Relaxed crystal structures

Sm2PtGe3 (Pmm2), relaxed in r2SCAN:
{"group": "Pmm2", "cell": {"a": 4.114, "b": 4.385, "c": 7.186}, "sites": [["Sm", "1a", 0, 0, 0], ["Sm", "1b", 0, 0.5, 0.4958], ["Pt", "1c", 0.5, 0, 0.3234], ["Ge", "1c", 0.5, 0, 0.661], ["Ge", "1d", 0.5, 0.5, 0.1706], ["Ge", "1d", 0.5, 0.5, 0.827]]}

Ca2PtGe (Amm2), relaxed in r2SCAN:
{"group": "Amm2", "cell": {"a": 4.445, "b": 4.482, "c": 9.974}, "sites": [["Ca", "2a", 0, 0, 0.358], ["Ca", "2b", 0.5, 0, 0.6482], ["Pt", "2a", 0, 0, 0.0587], ["Ge", "2b", 0.5, 0, 0.9533]]}

CaLaPtGe (Amm2), relaxed in r2SCAN:
{"group": "Amm2", "cell": {"a": 4.48, "b": 4.477, "c": 10.101}, "sites": [["La", "2a", 0, 0, 0.36], ["Ca", "2b", 0.5, 0, 0.6449], ["Pt", "2a", 0, 0, 0.0733], ["Ge", "2b", 0.5, 0, 0.9473]]}

CaLaPtGe (Amm2), relaxed in r2SCAN:
{"group": "Amm2", "cell": {"a": 4.291, "b": 4.313, "c": 10.875}, "sites": [["Ca", "2a", 0, 0, 0.357], ["La", "2b", 0.5, 0, 0.6389], ["Pt", "2a", 0, 0, 0.0668], ["Ge", "2b", 0.5, 0, 0.929]]}

Ac2PtGe (Amm2), relaxed in r2SCAN:
{"group": "Amm2", "cell": {"a": 4.547, "b": 4.369, "c": 11.787}, "sites": [["Ac", "2a", 0, 0, 0.36], ["Ac", "2b", 0.5, 0, 0.6328], ["Pt", "2a", 0, 0, 0.0842], ["Ge", "2b", 0.5, 0, 0.9245]]}

CaYPtGe (Amm2), relaxed in r2SCAN:
{"group": "Amm2", "cell": {"a": 4.251, "b": 4.227, "c": 10.336}, "sites": [["Y", "2a", 0, 0, 0.36], ["Ca", "2b", 0.5, 0, 0.6405], ["Pt", "2a", 0, 0, 0.0705], ["Ge", "2b", 0.5, 0, 0.9288]]}

CaAcPtGe (Amm2), relaxed in r2SCAN:
{"group": "Amm2", "cell": {"a": 4.577, "b": 4.571, "c": 10.287}, "sites": [["Ac", "2a", 0, 0, 0.36], ["Ca", "2b", 0.5, 0, 0.6436], ["Pt", "2a", 0, 0, 0.0692], ["Ge", "2b", 0.5, 0, 0.952]]}

LaAcPtGe (Amm2), relaxed in r2SCAN:
{"group": "Amm2", "cell": {"a": 4.447, "b": 4.286, "c": 11.69}, "sites": [["La", "2a", 0, 0, 0.36], ["Ac", "2b", 0.5, 0, 0.633], ["Pt", "2a", 0, 0, 0.0816], ["Ge", "2b", 0.5, 0, 0.9172]]}

La2PtGe (R-3m), relaxed in r2SCAN:
{"group": "R-3m", "cell": {"a": 4.417, "c": 20.491}, "sites": [["La", "6c", 0, 0, 0.251], ["Pt", "3a", 0, 0, 0], ["Ge", "3b", 0, 0, 0.5]]}

La2PtGe (P4/mmm), relaxed in r2SCAN:
{"group": "P4/mmm", "cell": {"a": 3.634, "c": 7.706}, "sites": [["La", "2h", 0.5, 0.5, 0.2382], ["Pt", "1a", 0, 0, 0], ["Ge", "1b", 0, 0, 0.5]]}
